Relaxed structures: Ag3In with Ni on 5 of 15 Ag sites

The cell and atoms relaxed within their starting symmetry. The learned potential PET-MAD chose the sites of any additives.

The crystal (Ag10In5Ni5), relaxed in r2SCAN:
{"group": "C2/m", "cell": {"a": 16.284, "b": 5.783, "c": 7.077, "beta": 100.61}, "sites": [["Ag", "4e", 0.25, 0.25, 0], ["Ag", "4i", 0.0769, 0, 0.9287], ["Ag", "4i", 0.2, 0.5, 0.3172], ["Ag", "8j", 0.1462, 0.2587, 0.6301], ["In", "2c", 0, 0, 0.5], ["In", "4i", 0.0841, 0.5, 0.9349], ["In", "4i", 0.1826, 0, 0.3003], ["Ni", "2d", 0, 0.5, 0.5], ["Ni", "8j", 0.0507, 0.2779, 0.2477]]}
